Relaxed structures: amorphous SiO2/HfO2 with an oxide layer of 50% Ga and 50% Ra

Each slab has the added oxide between SiO2 below and HfO2 above. Learned potentials melted, quenched and relaxed it. DFT then relaxed only its middle, for up to 12 steps.

A slab (Ga4Hf24O106Ra4Si24), relaxed in r2SCAN:
162
Lattice="10.5 0 0 0 10.5 0 0 0 29" pbc="T T F"
O 4.413 2.258 5.068
O 3.94 5.146 5.118
O 2.058 3.404 5.256
O 4.41 7.723 5.372
O 2.868 0.084 5.528
O 1.858 6.798 5.527
O 5.436 10.142 5.459
Si 3.628 3.621 5.601
O 9.622 7.086 5.576
O 7.02 7.79 5.733
Si 4.308 0.776 5.816
O 0.536 1.276 5.765
Si 3.434 6.524 5.854
O 0.703 9.109 5.946
Si 5.616 8.594 6.023
O 10.113 3.799 6.097
Si 0.883 2.815 6.186
O 7.891 5.193 6.206
Si 0.564 7.515 6.204
Si 8.194 6.815 6.327
Si 1.424 10.497 6.265
O 8.135 2.381 6.918
Si 8.693 3.921 6.871
O 3.928 3.719 7.19
O 4.317 1.161 7.408
O 3.536 6.479 7.464
O 5.439 8.671 7.64
O 1.507 2.741 7.702
O 0.491 7.145 7.8
O 1.609 0.13 7.887
O 6.822 0.281 7.936
O 8.406 7.182 7.908
Si 4.563 2.6 8.145
Si 7.302 1.797 8.202
O 6.127 2.892 8.243
O 8.848 4.271 8.431
Si 1.221 1.483 8.689
Si 9.74 7.282 8.846
Si 6.03 9.64 8.79
O 10.21 0.98 9.063
Si 3.623 6.614 9.082
O 5.225 6.468 9.421
O 2.876 7.996 9.477
O 9.707 8.803 9.5
O 7.794 1.766 9.705
O 4.12 2.756 9.661
O 4.848 10.263 9.728
O 7.008 8.916 9.859
Si 8.897 4.743 9.964
O 9.762 6.11 9.955
O 1.861 1.795 10.127
O 3.035 5.516 10.191
Si 10.2 10.218 10.152
O 7.366 5.094 10.368
O 1.213 9.883 10.611
Si 6.069 5.968 10.7
Si 3.209 2.231 10.86
O 9.354 3.458 10.879
Si 2.188 8.596 10.851
Si 8.563 2.025 11.066
Si 4.591 10.186 11.34
O 9.438 0.645 11.352
O 5.179 4.816 11.549
Si 7.033 8.666 11.495
O 1.332 7.541 11.622
Si 3.479 4.953 11.662
O 6.329 7.194 11.68
O 3.463 9.113 11.717
O 4.001 1.145 11.752
O 2.928 3.445 11.874
O 5.964 9.8 12.096
O 7.459 2.179 12.256
O 8.39 8.765 12.252
O 0.148 5.237 12.529
Ga 6.457 3.654 12.709
O 3.108 5.73 13.018
Ga 1.321 6.475 13.063
O 7.742 4.821 13.299
Ga 9.572 4.491 13.682
Ra 8.689 10.441 14.103
O 5.428 3.791 14.176
O 9.966 2.799 14.526
O 1.084 0.257 14.73
O 1.163 7.426 14.662
O 5.226 6.364 14.8
O 1.573 4.426 14.873
Hf 1.474 2.264 15.065
Hf 3.699 4.708 15.227
Hf 6.893 5.118 15.2
O 9.303 5.318 15.357
O 3.702 9.039 15.439
O 3.362 2.675 15.49
Hf 1.825 9.178 15.762
O 6.678 9.509 15.813
O 7.513 3.358 15.89
Hf 5.37 8.06 15.893
Hf 0.857 5.985 16.217
Ra 5.607 1.584 16.542
Hf 9.414 3.457 16.498
O 2.725 5.596 16.747
O 7.116 6.601 16.679
O 5.242 4.569 16.769
O 0.732 2.344 16.855
O 1.048 7.805 17.244
O 2 0.027 17.301
O 10.48 4.794 17.586
O 4.742 7.338 17.65
O 8.872 1.849 17.72
Hf 6.153 5.76 18.142
Hf 0.391 1.091 18.476
O 4.818 9.944 18.548
O 7.477 4.385 18.667
Ga 3.179 0.219 18.756
O 10.28 9.776 18.825
Ra 7.702 9.317 19.142
Ra 1.957 4.329 19.317
Hf 0.874 8.132 19.34
Hf 4.23 8.124 19.448
O 2.236 1.616 19.468
Hf 7.998 2.689 19.469
O 6.495 1.562 19.746
O 2.568 9.317 19.735
O 2.677 6.849 19.826
O 6.017 6.983 19.827
O 9.885 7.055 19.899
O 9.831 1.884 19.976
O 0.97 2.997 21.541
O 4.471 2.995 21.538
O 7.972 2.995 21.538
O 0.97 8.248 21.548
O 4.47 8.246 21.543
O 7.975 8.245 21.546
O 0.973 0.47 21.738
O 4.473 0.469 21.735
O 7.976 0.468 21.738
O 0.972 5.722 21.741
O 4.471 5.721 21.739
O 7.974 5.72 21.738
Hf 2.723 1.584 22.023
Hf 6.225 1.583 22.023
Hf 9.724 1.584 22.025
Hf 2.722 6.836 22.031
Hf 6.223 6.833 22.029
Hf 9.723 6.836 22.032
Hf 0.972 4.248 23.127
Hf 4.472 4.246 23.124
Hf 7.973 4.246 23.125
Hf 0.973 9.501 23.131
Hf 4.473 9.499 23.127
Hf 7.975 9.498 23.129
O 6.224 0.146 23.55
O 2.725 2.953 23.494
O 6.223 2.954 23.492
O 9.72 2.952 23.497
O 2.728 8.205 23.503
O 6.22 8.206 23.498
O 9.721 8.203 23.506
O 2.722 0.146 23.551
O 9.725 0.145 23.554
O 2.721 5.394 23.554
O 6.223 5.394 23.552
O 9.723 5.393 23.554

A slab (Ga4Hf24O106Ra4Si24), relaxed in r2SCAN:
162
Lattice="10.5 0 0 0 10.5 0 0 0 30" pbc="T T F"
O 0.461 9.756 5.469
O 0.655 1.933 5.574
O 9.621 7.134 5.664
O 3.019 0.403 5.901
O 9.746 4.379 5.968
Si 1.363 0.512 6.078
Si 9.87 8.713 6.162
O 8.379 9.39 6.152
Si 10.28 2.947 6.559
Si 9.252 5.818 6.612
O 5.738 10.232 6.581
O 7.651 5.815 7.017
O 3.642 8.702 7.019
Si 4.124 10.233 6.959
O 8.962 2.128 7.097
O 4.944 6.432 7.095
Si 7.14 9.61 7.209
O 2.16 6.698 7.558
O 0.056 8.493 7.615
O 1.25 0.537 7.694
Si 3.674 7.267 7.73
Si 6.43 6.566 7.809
O 0.745 3.134 7.874
O 6.796 8.162 7.873
O 10.139 5.967 7.968
Si 0.728 7.141 8.21
O 7.773 0.113 8.322
O 4.055 0.388 8.452
Si 8.644 1.46 8.549
Si 0.999 1.764 8.731
O 6.143 5.999 9.331
O 3.961 7.389 9.325
O 10.056 1.291 9.36
O 7.78 2.475 9.455
O 0.9 7.265 9.796
O 2.017 2.244 9.893
O 5.623 9.007 10.022
Si 4.508 10.235 9.983
Si 5.358 7.32 10.123
O 8.351 4.84 10.474
O 2.059 4.954 10.617
O 5.066 0.994 10.841
Si 7.869 3.324 10.819
O 3.233 9.602 10.803
Si 2.273 3.39 11.038
Si 1.277 6.327 11.053
O 8.292 7.408 11.423
O 6.421 3.181 11.52
O 3.767 3.167 11.592
O 5.226 6.855 11.626
Si 8.773 5.872 11.655
Si 5.113 2.274 11.841
O 10.405 5.889 11.825
O 9.015 2.753 11.85
O 2.157 7.316 11.988
O 1.199 3.152 12.232
Si 2.682 8.866 12.153
O 9.374 9.598 12.437
Si 8.18 8.543 12.602
O 1.471 9.808 12.617
O 6.727 9.188 12.692
Si 10.275 2.749 12.849
O 8.012 5.303 12.955
Ga 5.373 8.016 12.981
O 10.442 1.257 13.438
O 5.152 1.895 13.42
O 3.767 8.784 13.37
Si 0.092 10.129 13.365
O 8.428 7.765 14.05
O 10.003 3.623 14.214
Ga 8.406 4.496 14.48
O 5.818 6.973 14.476
Ga 6.107 1.809 14.931
O 0.052 9.678 14.888
Si 7.308 7.135 15.057
O 7.036 0.279 15.281
O 7.359 3.252 15.364
O 8.07 5.849 15.737
Ra 9.8 1.468 16.109
O 7.166 8.217 16.27
Ra 3.859 7.698 16.381
O 5.259 2.358 16.482
Ra 2.817 3.156 16.497
Ra 10.201 7.75 16.507
Si 6.966 9.815 16.57
Ga 6.343 3.816 16.898
O 5.169 5.213 17.147
O 1.591 0.841 17.19
O 1.673 5.891 17.152
O 5.565 9.889 17.373
O 8.288 10.128 17.453
O 7.187 3.897 18.584
O 10.313 4.247 18.898
O 3.242 4.274 18.943
O 3.254 9.524 18.877
O 10.458 9.482 18.929
Hf 1.607 0.301 19.044
O 10.215 1.548 19.006
O 3.435 1.62 18.966
O 6.872 6.548 19.049
O 3.492 6.838 18.977
O 10.171 6.755 19.028
Hf 4.946 0.264 19.119
O 6.862 1.145 19.122
Hf 1.527 5.506 19.077
Hf 4.983 5.453 19.159
Hf 8.744 0.199 19.335
Hf 8.608 5.337 19.383
O 5.302 9.172 20.346
Hf 6.855 2.672 20.484
Hf 3.312 2.895 20.525
Hf 10.391 2.882 20.529
O 5.214 3.927 20.499
Hf 10.427 8.12 20.512
Hf 3.324 8.16 20.49
O 8.441 9.093 20.484
Hf 6.821 7.838 20.596
O 1.566 4.007 20.734
O 8.54 3.929 20.784
O 1.608 6.735 20.843
O 1.621 9.231 20.78
O 1.6 1.485 20.878
O 5.075 1.423 20.972
O 8.602 1.411 21.022
O 8.575 6.602 21.025
O 5.083 6.669 21
O 3.341 2.572 22.636
O 6.843 2.573 22.636
O 10.344 2.571 22.639
O 3.344 7.822 22.634
O 6.847 7.824 22.633
O 10.347 7.824 22.632
O 3.343 0.045 22.829
O 6.846 0.047 22.831
O 10.343 0.044 22.832
O 3.344 5.296 22.832
O 6.842 5.295 22.831
O 10.341 5.296 22.833
Hf 1.593 1.159 23.12
Hf 5.094 1.16 23.118
Hf 8.595 1.161 23.122
Hf 1.593 6.409 23.116
Hf 5.093 6.411 23.117
Hf 8.591 6.409 23.119
Hf 3.343 3.823 24.221
Hf 6.841 3.823 24.221
Hf 10.342 3.823 24.223
Hf 3.343 9.073 24.218
Hf 6.844 9.074 24.218
Hf 10.344 9.071 24.22
O 1.593 2.528 24.593
O 5.093 2.527 24.591
O 8.594 2.529 24.593
O 1.593 4.969 24.644
O 5.093 4.969 24.645
O 8.589 4.969 24.647
O 1.593 7.778 24.587
O 5.096 7.779 24.589
O 8.594 7.778 24.59
O 1.594 10.219 24.646
O 5.093 10.219 24.643
O 8.593 10.22 24.648

A slab (Ga4Hf24O106Ra4Si24), relaxed in r2SCAN:
162
Lattice="10.5 0 0 0 10.5 0 0 0 30" pbc="T T F"
O 3.448 8.718 5.463
O 0.634 7.739 5.617
O 6.03 9.548 5.593
O 8.596 8.468 5.951
O 4.009 0.845 6.059
O 7.993 0.663 6.224
Si 2.166 7.961 6.189
Si 4.506 9.771 6.174
O 9.42 3.087 6.343
O 9.349 5.873 6.434
O 2.666 6.396 6.415
Si 7.485 9.611 6.365
O 3.148 3.468 6.526
Si 9.773 7.464 6.507
O 10.472 0.589 6.609
Si 9.185 1.55 6.902
Si 3.411 1.947 7.122
Si 9.834 4.478 7.148
Si 2.521 4.906 7.123
O 0.948 4.583 7.297
O 1.863 9.152 7.303
Si 1.078 0.036 7.664
O 2.069 1.305 7.78
O 4.611 9.432 7.772
O 7.209 9.273 7.928
O 10.144 7.732 8.084
O 4.399 2.02 8.419
O 8.902 1.745 8.502
O 3.348 5.159 8.48
O 9.188 4.302 8.636
Si 5.838 8.989 8.726
O 0.243 10.16 9.004
O 5.655 7.423 9.115
Si 10.068 8.731 9.406
Si 9.344 2.894 9.582
Si 4.19 2.068 10
O 8.563 9.01 9.995
O 5.641 9.842 10.031
Si 3.66 5.033 10.073
O 3.283 0.736 10.245
O 0.289 2.287 10.185
O 5.234 5.32 10.443
O 3.481 3.455 10.482
Si 5.734 6.846 10.63
O 5.603 1.784 10.822
O 0.316 8.209 10.756
O 8.433 3.059 10.919
O 2.792 6.164 10.898
O 7.171 7.215 11.249
Si 5.769 0.241 11.332
Si 7.88 8.661 11.425
O 2.65 8.955 11.553
Si 3.035 0.016 11.673
Si 0.505 1.555 11.668
O 4.775 7.598 11.687
O 10.244 0.107 11.797
Si 3.18 7.417 11.929
O 7.026 9.969 12.017
Si 10.461 9.002 12.181
O 1.968 1.085 12.289
O 4.521 0.08 12.406
Si 8.783 3.04 12.548
O 10.394 2.701 12.633
O 8.968 8.453 12.566
O 8.442 4.558 13.088
O 8.136 1.749 13.314
O 2.89 6.998 13.43
O 0.789 8.718 13.488
Ga 9.223 0.922 14.622
Si 8.473 5.06 14.67
Ra 6.069 10.073 14.81
O 9.547 6.283 15.036
Si 3.093 7.43 15.036
Ga 10.471 7.983 15.075
O 3.903 8.839 15.176
O 9.362 9.609 15.186
O 0.139 1.863 15.327
O 8.527 3.603 15.371
O 7.218 5.724 15.484
O 3.896 6.274 15.786
O 1.653 7.743 15.755
O 8.053 1.076 16.188
Ra 2.103 0.092 16.302
Ra 5.193 4.193 16.364
O 4.773 1.173 16.719
Hf 9.445 2.595 16.813
O 7.356 8.263 16.751
Hf 8.386 6.541 17.09
O 9.895 8.025 17.193
Hf 8.621 9.791 17.24
O 9.581 4.652 17.45
O 10.226 0.628 17.506
Ra 4.892 7.825 17.917
O 6.937 5.983 18.434
O 6.892 10.312 18.524
Hf 5.227 1.105 18.586
O 8.852 2.29 18.79
O 6.245 2.962 18.878
O 4.064 5.489 18.878
O 1.286 6.29 18.93
O 1.285 9.566 18.912
O 0.849 2.832 19.012
Ga 0.213 7.969 19.06
O 3.933 10.252 19.232
O 3.795 2.496 19.265
Hf 10.409 4.787 19.25
O 9.274 6.679 19.334
O 9.223 9.471 19.319
Hf 10.361 0.875 19.468
Ga 4.912 4.098 19.735
Hf 7.59 6.136 20.34
Hf 7.686 2.707 20.381
Hf 2.712 6.126 20.415
O 3.684 7.842 20.443
Hf 7.576 9.908 20.447
Hf 2.299 2.856 20.487
O 8.846 4.428 20.486
Hf 2.562 9.477 20.468
O 6.825 8.007 20.765
O 1.44 0.954 20.868
O 6.314 1.018 20.854
O 8.918 0.992 20.889
O 1.139 4.545 20.927
O 6.363 4.504 20.913
O 1.078 7.977 20.919
O 3.614 4.362 21.073
O 2.326 2.735 22.574
O 7.576 2.724 22.575
O 2.328 6.223 22.569
O 7.577 6.227 22.572
O 2.328 9.726 22.573
O 7.578 9.721 22.574
O 5.051 2.724 22.768
O 10.299 2.729 22.765
O 5.052 6.224 22.765
O 10.302 6.227 22.762
O 5.052 9.723 22.765
O 10.304 9.729 22.767
Hf 0.916 0.98 23.058
Hf 6.167 0.973 23.058
Hf 0.919 4.478 23.055
Hf 6.167 4.475 23.058
Hf 0.919 7.975 23.053
Hf 6.17 7.973 23.058
Hf 3.582 2.726 24.156
Hf 8.832 2.726 24.158
Hf 3.583 6.223 24.154
Hf 8.835 6.224 24.155
Hf 3.583 9.723 24.155
Hf 8.834 9.724 24.157
O 2.29 0.981 24.527
O 7.539 0.975 24.528
O 2.291 4.481 24.531
O 7.542 4.478 24.528
O 2.292 7.975 24.525
O 7.542 7.976 24.532
O 4.73 0.972 24.581
O 9.98 0.977 24.583
O 4.732 4.474 24.581
O 9.983 4.476 24.581
O 4.732 7.973 24.582
O 9.984 7.974 24.578

A slab (Ga4Hf24O106Ra4Si24), relaxed in r2SCAN:
162
Lattice="10.5 0 0 0 10.5 0 0 0 29" pbc="T T F"
O 6.463 9.793 5.132
O 0.962 0.732 5.186
O 8.982 10.395 5.193
O 3.79 0.089 5.414
O 9.45 2.54 5.434
O 8.366 7.775 5.37
O 7.145 3.904 5.513
O 9.337 5.275 5.743
Si 7.912 9.303 5.711
Si 9.97 1.032 5.793
O 4.889 5.607 5.816
O 4.597 8.189 5.861
Si 2.286 0.317 6.05
Si 5.062 9.721 5.97
O 4.737 3.018 6.056
Si 8.681 3.822 6.081
Si 5.747 4.28 6.248
Si 9.066 6.73 6.425
Si 4.341 6.861 6.721
O 0.046 7.358 6.755
O 1.889 9.407 6.761
O 2.49 1.681 6.923
O 2.732 6.909 7.067
Si 3.699 2.698 7.246
Si 1.471 7.931 7.319
O 7.829 9.237 7.345
O 9.979 0.842 7.409
O 5.452 10.163 7.509
O 8.748 3.639 7.701
O 8.011 6.479 7.685
O 3.157 4.156 7.786
O 6.177 4.528 7.799
O 5.326 6.929 8.031
O 0.675 4.201 8.425
Si 6.609 5.971 8.405
Si 6.807 9.943 8.399
O 4.516 2.015 8.465
O 7.719 0.714 8.902
Si 9.354 0.816 8.904
O 1.227 8.131 8.884
Si 9.729 3.736 8.967
Si 2.159 4.24 9.048
O 9.756 2.236 9.639
O 6.392 9.103 9.707
O 10.03 10.077 9.697
Si 3.728 1.822 9.884
O 2.487 2.894 9.913
O 2.269 5.511 10.03
O 6.886 6.047 9.954
O 2.95 0.431 10.125
O 9.36 4.838 10.079
Si 0.344 8.722 10.085
O 9.76 7.578 10.517
O 4.81 2.033 11.045
Si 9.566 6.076 11.116
Si 5.816 8.844 11.202
O 1.457 9.03 11.221
O 6.244 4.24 11.328
O 4.223 9.06 11.296
Si 2.841 9.904 11.407
Si 6.696 5.831 11.608
Si 2.022 5.583 11.652
O 6.101 7.387 11.803
Si 5.782 2.877 12.018
O 0.431 5.776 11.95
O 8.289 5.997 12.115
O 6.589 9.873 12.2
O 2.498 4.185 12.334
O 7.034 1.93 12.43
O 3.029 6.596 12.407
Ra 0.81 2.121 12.732
O 2.673 0.135 12.812
O 9.16 0.297 12.777
Si 7.564 0.461 12.907
Ga 4.005 5.055 13.1
O 4.907 3.246 13.33
O 5.874 5.593 13.346
O 7.404 0.217 14.522
Ra 4.425 0.854 14.737
Ga 9.288 0.234 14.794
Ra 7.368 7.717 14.765
O 3.756 5.153 14.931
Ra 2.396 7.901 14.901
Ga 5.632 4.47 14.965
O 10.083 1.815 15.099
O 2.172 2.53 15.413
O 10.1 9.275 15.471
O 1.042 5.639 15.572
Ga 2.343 4.31 15.819
O 5.243 9.008 15.795
O 5.622 2.939 15.958
O 6.144 5.798 16.107
Hf 0.713 1.942 16.766
O 1.702 0.157 17.004
O 8.944 4.512 17.25
Hf 0.027 5.783 17.335
O 1.187 7.62 17.326
O 1.027 3.907 17.388
O 3.618 4.189 17.437
O 3.759 7.516 17.449
O 9.139 7.545 17.354
O 9.623 0.654 17.499
Hf 0.035 9.261 17.532
O 4.413 0.644 17.624
Hf 4.996 5.868 17.735
Hf 5.206 9.151 17.719
Hf 5.201 2.603 17.867
O 7.054 9.671 18.325
O 7.001 2.055 18.419
O 6.174 7.33 18.446
O 6.1 4.387 18.588
Hf 2.692 0.456 18.918
O 1.507 2.067 18.854
Hf 8.067 4.003 18.904
Hf 8.301 0.674 18.984
O 1.255 5.774 19.045
Hf 2.441 7.525 19.016
Hf 8.029 7.708 18.995
Hf 2.343 3.977 19.06
O 1.428 9.353 19.166
O 9.303 9.301 19.435
O 3.919 2.446 19.497
O 9.234 2.443 19.543
O 3.797 5.836 19.508
O 8.898 5.878 19.477
O 3.965 9.258 19.454
O 2.718 0.6 21.139
O 7.971 0.606 21.125
O 2.719 4.089 21.146
O 7.971 4.101 21.125
O 2.721 7.587 21.138
O 7.973 7.599 21.122
O 5.241 0.602 21.322
O 10.496 0.602 21.334
O 5.243 4.099 21.328
O 10.496 4.1 21.337
O -0.001 7.602 21.329
O 5.245 7.598 21.319
Hf 4.124 2.349 21.624
Hf 9.38 2.352 21.616
Hf 4.126 5.848 21.623
Hf 9.382 5.852 21.613
Hf 4.128 9.348 21.616
Hf 9.383 9.351 21.614
Hf 1.464 0.597 22.725
Hf 6.712 0.602 22.707
Hf 1.462 4.096 22.73
Hf 6.715 4.102 22.71
Hf 1.463 7.597 22.723
Hf 6.714 7.601 22.705
O 2.755 2.342 23.103
O 5.563 2.351 23.144
O 8.002 2.355 23.082
O 2.754 5.846 23.098
O 0.311 5.852 23.15
O 5.564 5.855 23.144
O 8.003 5.855 23.077
O 2.755 9.343 23.086
O 5.563 9.351 23.137
O 8.002 9.352 23.075
O 0.311 2.349 23.154
O 0.312 9.349 23.151

A slab (Ga4Hf24O106Ra4Si24), relaxed in r2SCAN:
162
Lattice="10.5 0 0 0 10.5 0 0 0 30" pbc="T T F"
O 3.967 4.629 5.407
O 3.258 1.998 5.642
O 1.226 3.705 5.698
O 4.621 7.228 5.74
Si 2.859 3.557 6.002
O 6.643 5.344 6.07
Si 5.016 5.669 6.154
O 9.304 4.615 6.45
O 6.356 9.007 6.404
O 9.648 1.973 6.471
O 8.404 7.239 6.508
O 3.869 9.921 6.459
O 8.76 9.915 6.631
Si 10.417 3.417 6.681
Si 4.815 8.59 6.674
Si 8.084 5.656 6.835
Si 3.644 0.997 6.889
Si 7.81 8.662 7.036
Si 8.967 0.831 7.419
O 5.014 1.647 7.478
O 2.965 3.715 7.613
O 4.716 5.544 7.732
O 2.458 1.23 8.031
O 7.546 1.38 7.977
O 0.539 3.223 8.199
O 4.599 8.04 8.203
O 2.336 6.853 8.387
O 8.011 5.58 8.463
Si 6.07 1.26 8.625
Si 2.073 2.758 8.566
Si 3.93 6.607 8.63
O 9.85 0.458 8.714
O 7.625 8.585 8.669
O 5.637 10.237 8.993
O 10.43 6.488 9.187
O 0.984 8.976 9.279
Si 1.219 7.389 9.429
Si 9.02 5.868 9.741
Si 6.702 9.331 9.768
O 6.016 2.238 9.87
Si 0.218 10.253 9.87
O 2.528 3.137 10.059
O 4.055 6.224 10.206
O 1.305 0.763 10.496
O 9.322 4.593 10.722
O 8.318 6.93 10.721
O 7.55 10.375 10.713
O 6.062 8.261 10.767
O 1.7 7.113 10.95
O 9.928 9.733 11.218
Si 6.035 2.58 11.437
Si 3.191 3.449 11.488
Si 3.034 6.364 11.472
O 4.787 3.607 11.575
Si 7.137 7.454 11.686
O 7.407 3.259 11.869
O 2.638 4.874 12.033
Si 8.503 9.975 11.964
Ga 1.735 0.62 12.205
Si 8.83 3.979 12.159
O 5.764 1.291 12.382
O 2.876 2.127 12.44
O 6.324 6.351 12.449
O 9.887 2.813 12.631
O 7.937 8.588 12.612
O 3.576 7.279 12.66
O 3.185 9.987 12.884
O 8.692 0.522 13.191
Ga 4.253 0.995 13.25
O 8.646 5.001 13.402
O 0.707 0.696 13.67
Si 9.826 1.617 13.743
Si 3.342 8.492 13.716
Ga 6.975 5.59 13.935
O 4.805 8.567 14.431
O 5.874 4.282 14.515
O 2.12 8.209 14.684
O 4.117 1.551 14.944
O 6.915 6.901 15.216
O 9.769 2.008 15.279
Ra 9.922 9.055 15.434
Si 6.009 8.223 15.511
O 7.018 9.481 15.473
Hf 5.471 2.814 15.637
O 7.1 1.951 16.168
Ra 1.796 1.644 16.393
Ra 3.251 6.204 16.365
Ga 6.96 0.247 16.805
O 5.206 7.967 16.919
O 4.763 3.767 17.184
Ra 8.729 3.728 17.415
O 1.519 4.412 17.365
O 1.318 9.779 17.411
O 5.348 0.047 17.639
O 8.483 10.106 17.639
O 3.151 7.651 18.843
Hf 5.109 8.971 18.753
O 3.134 2.339 18.997
O 6.758 2.37 18.966
O 0.05 2.664 18.958
O 6.914 7.757 18.977
Hf 5.039 3.461 19.146
Hf 1.707 3.901 19.196
O 10.246 8.186 19.172
Hf 1.662 9.142 19.163
Hf 8.367 9.169 19.355
O 3.546 4.837 19.716
O 6.116 4.979 19.721
O 3.581 10.012 19.746
O 8.75 5.642 20.007
O 6.486 10.02 19.994
O 1.234 0.253 20.336
O 1.22 5.514 20.295
O 8.843 0.284 20.419
Hf 6.941 6.501 20.543
Hf 3.092 1.21 20.643
Hf 6.989 1.358 20.619
Hf 10.259 1.674 20.646
Hf 3.185 6.607 20.586
Hf 10.207 6.758 20.644
O 4.997 2.251 20.993
O 5.003 7.504 20.982
O 1.611 7.91 21.112
O 1.588 2.675 21.157
O 8.531 2.663 21.187
O 8.5 7.95 21.181
O 3.287 1.396 22.772
O 6.784 1.397 22.771
O 10.283 1.395 22.768
O 3.287 6.646 22.771
O 6.78 6.646 22.773
O 10.285 6.645 22.768
O 3.288 3.923 22.963
O 6.782 3.923 22.965
O 10.287 3.921 22.963
O 3.288 9.172 22.964
O 6.783 9.174 22.962
O 10.285 9.172 22.963
Hf 1.535 8.058 23.249
Hf 1.537 2.807 23.251
Hf 5.035 2.805 23.255
Hf 8.534 2.807 23.252
Hf 5.036 8.056 23.253
Hf 8.534 8.058 23.252
Hf 3.288 0.142 24.355
Hf 6.786 0.143 24.355
Hf 10.286 0.145 24.352
Hf 3.287 5.392 24.354
Hf 6.784 5.391 24.356
Hf 10.287 5.392 24.351
O 1.532 1.438 24.725
O 5.039 1.436 24.731
O 8.537 1.437 24.727
O 1.533 6.686 24.721
O 5.035 6.685 24.729
O 8.537 6.684 24.722
O 1.538 4.244 24.778
O 5.034 4.242 24.786
O 8.535 4.243 24.778
O 1.538 9.497 24.776
O 5.036 9.493 24.782
O 8.534 9.494 24.778

A slab (Ga4Hf24O106Ra4Si24), relaxed in r2SCAN:
162
Lattice="10.5 0 0 0 10.5 0 0 0 29" pbc="T T F"
O 4.016 4.548 5.162
O 9.2 5.596 5.234
O 5.059 8.904 5.243
O 1.372 5.433 5.282
O 3.246 7.139 5.342
O 6.581 5.103 5.368
O 7.426 7.683 5.408
O 5.934 2.507 5.526
O 7.062 10.428 5.48
O 8.515 2.015 5.629
O 2.529 9.743 5.62
Si 2.9 5.617 5.75
O 0.161 3.307 5.802
Si 5.436 4.038 5.834
Si 7.759 6.128 5.817
O 0.315 0.647 5.932
Si 3.629 8.592 5.914
Si 6.535 8.962 5.909
Si 0.003 4.905 5.955
Si 7.073 1.446 6.06
Si 9.963 1.967 6.332
Si 1.467 10.311 6.705
O 5.168 4.098 7.449
O 2.956 5.472 7.375
O 7.894 6.068 7.428
O 0.84 8.974 7.424
O 3.792 8.636 7.55
O 6.391 8.9 7.548
O 10.377 5.223 7.554
O 7.075 1.338 7.678
O 2.117 0.875 7.779
O 5.305 6.587 7.909
O 9.82 1.981 7.952
Si 4.356 5.309 8.173
O 4.625 1.343 8.258
Si 5.158 8.145 8.291
Si 9.157 5.873 8.407
Si 3.156 1.177 8.948
Si 6.096 1.455 8.891
O 9.651 7.42 8.872
Si 0.027 8.821 8.877
O 9.62 10.197 9.222
Si 9.682 1.34 9.409
O 6.2 2.929 9.497
O 2.767 2.65 9.555
O 8.667 4.903 9.6
O 4.471 4.853 9.78
O 5.215 8.512 9.848
O 6.569 0.295 9.879
O 3.076 0.002 10.066
O 1.088 8.778 10.108
O 0.507 1.727 10.23
O 8.55 2.24 10.22
Si 1.542 2.917 10.591
Si 5.406 3.778 10.602
Si 8.325 3.785 10.733
O 0.974 4.436 10.653
Si 6.063 9.558 10.775
Si 2.243 9.456 11.047
O 6.831 4.247 11.412
O 7.291 8.756 11.427
O 4.775 2.655 11.622
O 10.131 6.565 11.751
O 5.092 10.319 11.828
O 3.027 8.307 11.85
O 9.294 4.059 12.002
Si 0.134 5.034 11.971
O 1.991 2.588 12.089
O 1.581 10.412 12.207
O 5.04 6.073 12.294
Hf 8.769 7.871 12.406
Si 4.943 1.276 12.548
Si 2.028 1.266 12.986
O 0.929 4.857 13.338
O 3.59 1.159 13.438
Hf 3.903 7.332 13.437
O 6.25 1.386 13.455
Hf 6.388 5.379 13.525
O 7.853 6.66 13.605
O 9.377 9.191 13.665
O 1.048 1.392 14.235
O 2.409 6.815 14.631
O 4.374 8.907 14.569
O 5.198 6.213 14.802
O 8.79 1.455 14.885
Ga 7.008 2.059 14.924
O 7.011 3.869 14.908
Ga 8.621 10.135 15.056
Ga 10.419 2.343 15.267
Hf 0.925 5.568 15.253
O 9.859 4.089 15.464
O 7.118 9.04 15.483
Ra 1.474 9.328 15.509
O 10.151 6.921 15.852
Hf 5.249 9.907 16.029
O 6.313 1.167 16.34
Ga 8.232 4.263 16.323
O 3.546 0.534 16.36
Hf 8.459 7.719 16.469
O 9.448 9.541 16.559
O 0.952 2.188 16.8
O 1.837 5.074 16.907
O 7.594 5.842 16.901
Ra 4.209 6.062 17.081
Hf 3.072 1.931 17.621
O 8.303 2.883 17.626
O 4.617 3.255 17.609
O 5.058 8.823 17.671
O 1.557 8.665 18.04
Hf 6.308 2.158 18.362
O 8.517 7.813 18.425
Hf 10.298 2.194 18.533
O 4.48 1.019 18.828
O 6.951 0.34 19.025
O 1.753 1.326 19.082
O 9.84 0.449 19.241
Ra 0.696 6.184 19.23
Hf 8.444 9.505 19.536
Hf 5.045 9.719 19.505
Hf 1.337 9.834 19.516
Ra 7.07 5.791 19.665
O 10.283 3.506 19.895
O 6.59 3.184 19.972
O 6.638 8.544 20.123
O 3.23 8.976 20.067
O 10.266 8.612 20.153
O 1.451 4.685 21.697
O 4.953 4.686 21.697
O 8.451 4.685 21.696
O 1.45 9.937 21.709
O 4.952 9.936 21.707
O 8.449 9.937 21.712
O 1.451 2.156 21.896
O 4.948 2.157 21.897
O 8.449 2.158 21.898
O 1.451 7.411 21.901
O 4.949 7.41 21.9
O 8.451 7.41 21.902
Hf 3.2 3.27 22.18
Hf 6.699 3.272 22.179
Hf 10.201 3.271 22.178
Hf 3.201 8.523 22.191
Hf 6.7 8.524 22.192
Hf 10.201 8.525 22.194
Hf 1.45 0.688 23.291
Hf 4.95 0.685 23.29
Hf 8.449 0.689 23.292
Hf 1.45 5.932 23.283
Hf 4.949 5.933 23.283
Hf 8.45 5.931 23.283
O 3.198 1.831 23.711
O 6.698 1.833 23.709
O 10.2 1.833 23.708
O 3.201 4.636 23.654
O 6.703 4.638 23.653
O 10.2 4.637 23.653
O 3.199 7.077 23.713
O 6.698 7.078 23.712
O 10.2 7.077 23.712
O 3.204 9.889 23.665
O 6.698 9.89 23.668
O 10.201 9.891 23.668
